Relaxed structures from a DFT study of Ga on P's site at the perfect screw dislocation in InP (F-43m)

They can include metastable forms and reference structures, such as a clean host or a free molecule. Learned potentials proposed many of the starting structures, and made any amorphous part.

The defect in the dipole's cell (GaIn288P287, charge -2), relaxed in r2SCAN:
576
Lattice="22.1075 -20.4519 2.0873 21.4886 20.4519 -2.0897 0 0 16.707" pbc="T T T"
In 31.321 10.643 -1.014
P 14.404 9.71 -0.797
P 28.894 9.853 -0.791
In 14.396 7.16 -0.704
P 26.496 6.426 -0.599
P 21.651 9.803 -0.57
In 16.806 10.592 -0.637
In 24.06 10.677 -0.611
P 16.806 13.144 -0.609
In 26.46 14.113 -0.637
P 19.255 6.372 -0.543
In 21.663 7.246 -0.52
P 24.052 13.237 -0.541
In 19.205 14.027 -0.512
In 19.285 3.82 -0.383
P 19.188 16.579 -0.353
In 21.581 17.464 -0.327
In 42.368 0.416 0.022
P 21.502 20.01 -0.028
In 6.023 0.501 0.107
In 31.191 0.547 0.097
P 26.758 -3.798 0.402
In 14.699 -3.077 0.412
P 5.918 3.039 0.416
In 29.185 -2.906 0.456
In 37.397 3.768 0.478
P 12.347 -4.047 0.739
P 35.032 2.861 0.717
In 8.326 3.852 0.678
P 31.634 -7.218 0.846
In 12.285 -6.566 0.823
P 8.331 6.416 0.781
In 32.556 7.231 0.935
P 10.754 9.774 1.014
P 32.55 9.8 1.04
In 10.749 7.214 1.129
P 9.837 -7.246 1.188
In 34.044 -6.39 1.245
P 34.019 -3.835 1.348
P 30.107 6.536 1.279
In 13.184 10.572 1.258
In 27.693 10.706 1.328
P 13.232 2.887 1.378
In 30.122 4 1.37
P 15.621 6.329 1.42
P 27.695 13.271 1.415
P 11.151 -0.614 1.518
In 18.03 7.199 1.53
In 25.287 7.279 1.492
P 18.024 9.755 1.465
P 25.28 9.841 1.465
In 20.43 10.632 1.52
In 15.586 14.002 1.467
P 4.945 -3.779 1.642
In 36.424 -3.015 1.635
In 7.342 -2.874 1.564
P 27.738 3.027 1.649
In 15.632 3.773 1.582
P 22.877 6.404 1.574
P 20.421 13.188 1.573
In 22.825 14.065 1.567
P 20.496 2.963 1.736
In 22.9 3.845 1.73
P 22.795 16.618 1.741
P 36.286 -0.464 1.962
In 13.46 0.38 2.001
In 27.665 0.458 2.022
P 18.197 -0.471 2.107
P 25.293 -0.417 2.08
In 20.59 0.418 2.054
In 38.696 0.384 2.088
In 2.385 0.46 2.081
P 7.241 -0.352 2.171
P 20.808 -17.486 2.409
In 23.203 -16.598 2.414
P 23.101 -3.837 2.386
In 18.284 -3.02 2.382
In 25.508 -2.95 2.436
P 15.884 -3.895 2.526
P 38.66 2.928 2.517
In 4.717 3.882 2.522
P 23.183 -14.042 2.566
In 18.333 -13.251 2.612
In 25.589 -13.17 2.643
In 20.739 -9.82 2.615
P 20.729 -7.264 2.558
In 23.136 -6.388 2.563
P 15.931 -14.113 2.725
P 18.332 -10.69 2.673
P 25.593 -10.611 2.668
P 28.009 -7.172 2.712
In 15.894 -6.45 2.667
P 30.465 -3.739 2.684
In 11.038 -3.019 2.698
In 28.002 -9.728 2.807
P 9.554 3.125 2.838
In 33.796 3.802 2.847
In 13.485 -9.857 2.894
P 13.489 -7.3 2.927
In 30.435 -6.306 2.886
In 31.273 0.59 3.036
P 33.778 6.372 2.983
In 9.488 0.59 3.086
In 31.33 10.673 3.166
P 35.301 -7.337 3.31
In 8.627 -6.329 3.321
P 11.987 6.343 3.269
P 31.36 3.136 3.406
In 11.99 3.774 3.391
In 28.897 7.321 3.403
P 14.394 9.742 3.389
P 28.901 9.878 3.404
P 8.664 -3.754 3.516
In 32.856 -3.005 3.494
In 14.401 7.186 3.479
In 16.804 10.602 3.539
In 26.459 14.102 3.533
P 19.247 6.352 3.635
P 26.491 6.448 3.582
P 21.65 9.792 3.606
In 24.058 10.667 3.566
P 16.8 13.157 3.567
P 24.053 13.226 3.633
P 37.69 -3.898 3.689
P 16.856 2.912 3.718
In 26.516 3.887 3.712
In 21.654 7.234 3.654
In 19.203 14.032 3.667
In 40.08 -3.016 3.835
In 3.704 -2.946 3.776
P 24.11 3.008 3.837
In 19.265 3.795 3.798
P 19.178 16.586 3.829
In 21.574 17.472 3.856
P 40.014 -0.467 4.111
P 29.034 -0.333 4.071
In 16.895 0.376 4.133
P 14.455 -0.49 4.248
P 3.541 -0.411 4.159
P 21.782 -0.446 4.163
In 35.253 0.369 4.193
In 42.395 0.42 4.165
In 5.91 0.46 4.246
In 24.154 0.46 4.152
P 21.478 20.019 4.161
P 24.427 -17.446 4.483
In 19.569 -16.65 4.524
P 19.496 -3.876 4.48
In 21.897 -2.991 4.456
In 19.52 -6.429 4.644
P 26.745 -3.777 4.574
In 14.634 -3.035 4.587
In 29.148 -2.854 4.638
P 5.945 3.022 4.595
P 19.557 -14.088 4.684
P 26.804 -14.016 4.737
In 21.961 -13.21 4.662
P 21.959 -10.65 4.705
In 24.369 -9.774 4.743
P 17.116 -7.3 4.741
P 24.364 -7.216 4.67
P 32.928 -0.6 4.665
In 37.418 3.766 4.655
In 14.709 -13.278 4.847
In 17.119 -9.857 4.776
In 26.778 -6.333 4.766
In 29.212 -13.162 4.922
P 14.715 -10.72 4.939
P 29.213 -10.609 4.913
P 12.193 -3.776 4.889
P 35.024 2.884 4.862
In 8.327 3.967 4.899
P 31.641 -7.242 5.024
In 12.23 -6.37 4.993
P 8.318 6.499 4.971
In 31.636 -9.796 5.144
In 32.536 7.223 5.109
P 10.756 9.79 5.192
P 32.542 9.791 5.215
In 10.758 7.232 5.303
P 9.832 -7.208 5.372
In 34.091 -6.555 5.393
P 34.147 -4.041 5.473
In 30.127 3.861 5.536
P 30.115 6.436 5.45
In 13.179 10.591 5.462
In 27.676 10.715 5.511
P 13.214 2.823 5.589
P 15.616 6.301 5.591
P 18.025 9.747 5.635
P 25.272 9.837 5.648
P 27.674 13.27 5.601
In 7.367 -2.92 5.715
In 18.023 7.189 5.704
In 25.277 7.276 5.676
In 20.431 10.629 5.694
P 20.429 13.186 5.743
In 15.587 13.99 5.657
In 22.833 14.068 5.739
P 4.955 -3.796 5.811
In 36.499 -3.074 5.799
P 27.712 3.043 5.813
In 15.618 3.739 5.769
P 22.868 6.408 5.754
P 20.495 2.964 5.913
In 22.898 3.852 5.907
P 22.813 16.624 5.908
In 9.464 0.553 6.037
In 27.799 0.495 6.115
P 18.185 -0.484 6.208
P 36.558 -0.535 6.166
P 25.394 -0.394 6.24
In 20.567 0.416 6.204
P 7.126 -0.413 6.297
In 38.89 0.392 6.262
In 2.376 0.459 6.294
In 13.354 0.341 6.434
In 18.267 -3.028 6.542
P 20.809 -17.486 6.582
In 23.204 -16.603 6.587
P 23.115 -3.827 6.573
In 25.521 -2.932 6.624
P 23.186 -14.047 6.741
P 20.735 -7.26 6.742
In 23.144 -6.382 6.744
P 15.87 -3.911 6.659
P 38.682 2.921 6.689
In 4.714 3.88 6.674
In 18.331 -13.254 6.791
In 25.591 -13.171 6.821
P 25.587 -10.615 6.844
In 20.74 -9.819 6.795
In 15.888 -6.466 6.827
P 30.413 -3.788 6.831
P 15.925 -14.119 6.913
P 18.332 -10.692 6.857
P 27.994 -7.199 6.884
P 32.939 -0.602 6.939
In 13.477 -9.866 7.031
In 28.001 -9.754 6.98
P 13.475 -7.305 7.024
P 9.543 2.987 6.967
In 33.737 3.765 7.042
In 30.414 -6.342 7.057
In 11.042 -3.128 7.131
P 33.762 6.343 7.148
In 31.318 10.647 7.345
In 32.846 -3.116 7.433
P 11.972 6.336 7.44
P 35.285 -7.311 7.546
In 8.605 -6.349 7.515
In 11.941 3.773 7.541
In 28.892 7.303 7.54
P 11.149 -0.612 7.611
P 31.328 3.004 7.6
In 14.398 7.155 7.647
P 14.408 9.704 7.55
P 28.891 9.858 7.567
P 8.613 -3.789 7.732
In 16.81 10.586 7.714
In 24.058 10.68 7.747
P 16.812 13.138 7.742
In 26.458 14.117 7.721
P 19.253 6.372 7.814
P 26.489 6.431 7.757
In 21.66 7.248 7.837
P 21.649 9.805 7.788
P 24.051 13.239 7.817
In 19.211 14.021 7.839
P 37.682 -3.913 7.904
In 3.723 -2.934 7.944
P 16.887 2.927 7.902
In 26.517 3.87 7.912
In 40.072 -3.026 8.027
P 24.107 3.004 8.012
In 19.283 3.821 7.975
P 19.196 16.572 8
In 21.588 17.461 8.024
In 35.143 0.329 8.14
P 3.633 -0.395 8.334
P 21.764 -0.436 8.327
P 28.897 -0.422 8.26
In 17.097 0.4 8.31
In 24.163 0.453 8.291
P 21.513 20.007 8.319
P 14.766 -0.537 8.401
P 40.007 -0.482 8.356
In 42.381 0.416 8.373
In 6.029 0.501 8.459
In 31.241 0.558 8.501
In 21.879 -2.984 8.627
P 24.421 -17.444 8.663
In 19.584 -16.64 8.702
P 19.475 -3.868 8.652
In 21.965 -13.211 8.836
P 24.363 -7.225 8.849
In 19.507 -6.425 8.819
P 26.749 -3.8 8.754
In 14.698 -3.077 8.767
P 5.919 3.039 8.77
In 37.397 3.732 8.819
P 19.561 -14.085 8.86
P 26.807 -14.015 8.916
P 21.96 -10.654 8.882
In 24.369 -9.78 8.922
P 17.097 -7.295 8.919
In 26.775 -6.351 8.946
In 29.171 -2.925 8.856
In 14.689 -13.27 9.026
In 17.102 -9.857 8.954
P 34.998 2.818 9.006
In 8.327 3.851 9.031
In 29.21 -13.141 9.133
P 14.686 -10.7 9.114
P 29.217 -10.589 9.104
P 12.346 -4.047 9.094
P 8.331 6.415 9.134
P 31.636 -7.218 9.201
In 12.283 -6.566 9.179
In 31.646 -9.779 9.328
In 32.554 7.219 9.29
P 10.752 9.771 9.366
P 32.549 9.788 9.394
P 9.835 -7.243 9.546
In 10.749 7.212 9.481
In 34.04 -6.375 9.575
P 30.11 6.501 9.611
In 13.18 10.574 9.594
P 34.007 -3.796 9.659
P 13.231 2.888 9.732
In 30.133 3.962 9.686
In 27.69 10.709 9.685
P 15.619 6.33 9.775
In 25.284 7.281 9.849
P 18.021 9.757 9.822
P 25.278 9.842 9.822
P 27.693 13.273 9.772
In 15.582 13.997 9.812
In 7.342 -2.873 9.92
P 11.149 -0.613 9.873
In 15.63 3.774 9.938
P 22.874 6.406 9.93
In 18.028 7.201 9.886
In 20.427 10.633 9.877
P 20.417 13.189 9.931
In 22.821 14.066 9.924
P 4.944 -3.776 9.999
In 36.443 -3.034 9.975
P 27.745 3.011 9.986
P 20.496 2.964 10.093
In 22.899 3.848 10.087
P 22.792 16.618 10.099
P 36.285 -0.493 10.307
In 27.721 0.439 10.337
P 25.334 -0.417 10.415
In 13.458 0.381 10.357
In 20.589 0.418 10.414
In 38.704 0.375 10.429
In 2.393 0.458 10.431
P 18.197 -0.472 10.465
P 7.241 -0.352 10.527
P 23.101 -3.838 10.738
In 18.283 -3.021 10.738
P 20.807 -17.488 10.766
In 23.203 -16.6 10.77
In 25.508 -2.953 10.796
P 23.181 -14.044 10.92
P 20.725 -7.271 10.91
In 23.134 -6.391 10.916
P 15.883 -3.898 10.88
P 38.642 2.916 10.874
In 4.716 3.879 10.876
In 18.32 -13.271 10.966
In 25.588 -13.173 10.997
P 18.324 -10.707 11.026
P 25.59 -10.614 11.022
In 20.731 -9.829 10.968
In 15.892 -6.454 11.022
P 30.472 -3.758 11.04
P 15.912 -14.147 11.075
P 28.007 -7.179 11.068
In 11.036 -3.018 11.053
In 13.484 -9.865 11.248
In 27.999 -9.734 11.164
In 30.433 -6.319 11.25
P 9.554 3.125 11.192
In 33.786 3.752 11.225
P 13.488 -7.306 11.28
P 33.78 6.333 11.324
In 9.487 0.59 11.443
In 31.314 0.582 11.394
In 31.331 10.666 11.519
P 35.295 -7.335 11.634
P 11.986 6.344 11.623
In 8.626 -6.328 11.678
P 31.345 3.117 11.745
In 11.989 3.776 11.745
In 28.904 7.301 11.741
P 14.385 9.752 11.736
P 28.904 9.862 11.749
In 32.873 -3.009 11.845
In 14.397 7.195 11.829
P 8.663 -3.753 11.872
P 26.497 6.436 11.929
In 16.797 10.608 11.893
In 24.055 10.668 11.923
P 16.787 13.163 11.923
In 26.456 14.103 11.89
P 37.687 -3.909 12.036
P 19.245 6.354 11.99
In 21.653 7.236 12.011
P 21.646 9.794 11.963
P 24.05 13.227 11.99
In 19.191 14.037 12.021
In 3.7 -2.945 12.133
P 16.855 2.914 12.073
In 26.529 3.874 12.059
In 40.075 -3.019 12.181
P 24.12 3.003 12.185
In 19.265 3.797 12.154
P 19.164 16.591 12.185
In 21.561 17.473 12.211
P 40.024 -0.472 12.445
P 29.062 -0.36 12.401
P 3.538 -0.411 12.515
P 21.803 -0.446 12.51
In 16.894 0.378 12.489
In 42.4 0.417 12.506
In 24.184 0.453 12.492
P 21.468 20.02 12.514
P 14.454 -0.491 12.602
In 35.261 0.34 12.574
In 5.908 0.459 12.602
P 24.426 -17.449 12.838
P 19.498 -3.878 12.833
In 21.899 -2.992 12.81
In 19.557 -16.659 12.878
P 26.752 -3.781 12.924
In 14.634 -3.036 12.941
P 32.95 -0.635 12.87
P 5.944 3.02 12.949
P 19.548 -14.097 13.039
In 21.953 -13.216 13.015
P 24.359 -7.22 13.023
In 19.519 -6.432 12.997
In 29.173 -2.889 13.019
In 37.404 3.756 13.029
P 26.802 -14.02 13.091
P 21.953 -10.656 13.058
In 17.116 -9.865 13.129
In 24.363 -9.778 13.096
P 17.115 -7.307 13.094
In 26.773 -6.337 13.123
In 14.706 -13.295 13.205
P 12.193 -3.779 13.242
P 35.017 2.865 13.24
In 29.21 -13.168 13.276
P 14.712 -10.734 13.291
P 29.209 -10.617 13.267
In 12.23 -6.374 13.346
In 8.326 3.966 13.254
P 8.317 6.497 13.325
P 31.637 -7.255 13.381
In 31.631 -9.803 13.499
In 32.549 7.203 13.465
P 10.753 9.789 13.548
P 32.546 9.777 13.563
P 9.832 -7.215 13.724
In 34.094 -6.566 13.733
In 10.755 7.233 13.658
P 34.143 -4.078 13.82
P 30.121 6.433 13.792
In 13.176 10.595 13.818
P 13.214 2.825 13.943
In 30.134 3.862 13.913
P 15.612 6.308 13.944
In 27.68 10.705 13.858
In 25.284 7.268 14.026
P 18.019 9.752 13.989
P 25.274 9.83 13.998
In 20.426 10.633 14.048
P 27.676 13.262 13.951
In 15.573 14.002 14.016
In 36.477 -3.068 14.14
In 7.364 -2.92 14.07
In 15.616 3.745 14.122
P 22.873 6.403 14.105
In 18.02 7.193 14.058
P 20.421 13.191 14.097
In 22.827 14.071 14.094
P 4.952 -3.795 14.168
P 27.72 3.035 14.162
P 20.501 2.962 14.263
In 22.906 3.847 14.257
P 22.806 16.627 14.262
In 9.461 0.553 14.393
P 36.57 -0.555 14.542
In 20.578 0.414 14.55
In 27.832 0.487 14.464
P 18.194 -0.484 14.558
P 25.416 -0.397 14.584
In 38.876 0.373 14.598
In 2.368 0.457 14.648
P 7.123 -0.413 14.654
In 13.353 0.343 14.787
P 20.801 -17.491 14.936
In 23.195 -16.608 14.939
P 23.12 -3.827 14.925
In 18.269 -3.028 14.894
P 15.871 -3.912 15.011
In 25.531 -2.936 14.978
In 4.711 3.878 15.026
P 23.179 -14.053 15.093
In 18.326 -13.258 15.149
In 20.738 -9.821 15.15
P 20.734 -7.262 15.095
In 23.144 -6.383 15.097
P 38.676 2.912 15.055
In 25.584 -13.18 15.174
P 18.33 -10.694 15.211
P 25.576 -10.627 15.196
P 27.978 -7.221 15.236
In 15.889 -6.467 15.179
P 30.433 -3.819 15.175
P 15.922 -14.126 15.272
In 27.989 -9.769 15.333
Ga 32.861 -0.563 15.266
P 9.543 2.987 15.322
In 13.478 -9.869 15.383
P 13.476 -7.308 15.375
In 30.393 -6.349 15.405
In 11.042 -3.129 15.483
In 33.734 3.745 15.461
P 33.767 6.338 15.509
In 32.9 -3.047 15.812
P 11.972 6.337 15.795
P 35.277 -7.313 15.903
In 8.605 -6.351 15.866
In 11.941 3.775 15.896
In 28.9 7.296 15.894
P 11.15 -0.613 15.963
P 31.299 3.063 16.004
P 8.613 -3.792 16.084
P 37.661 -3.904 16.263
In 3.716 -2.933 16.299
P 16.888 2.928 16.252
In 26.525 3.863 16.266
In 40.048 -3.019 16.383
P 24.111 3 16.363
In 34.996 0.305 16.534
In 24.173 0.449 16.633
P 39.995 -0.476 16.713
P 3.625 -0.394 16.691
P 21.771 -0.437 16.675
P 28.821 -0.401 16.672
In 17.101 0.401 16.658
P 14.768 -0.536 16.751
P 24.417 -17.446 17.015
P 19.478 -3.867 17.005
In 21.883 -2.983 16.979
In 19.57 -16.644 17.057
P 19.562 -14.086 17.215
In 21.964 -13.212 17.189
P 21.96 -10.654 17.236
P 24.361 -7.226 17.203
In 19.509 -6.423 17.172
P 26.805 -14.017 17.268
In 17.104 -9.853 17.308
In 24.368 -9.78 17.275
P 17.099 -7.291 17.272
In 26.773 -6.348 17.294
In 14.688 -13.265 17.386
In 29.208 -13.143 17.487
P 14.688 -10.694 17.467
P 29.214 -10.593 17.456
In 31.642 -9.776 17.682
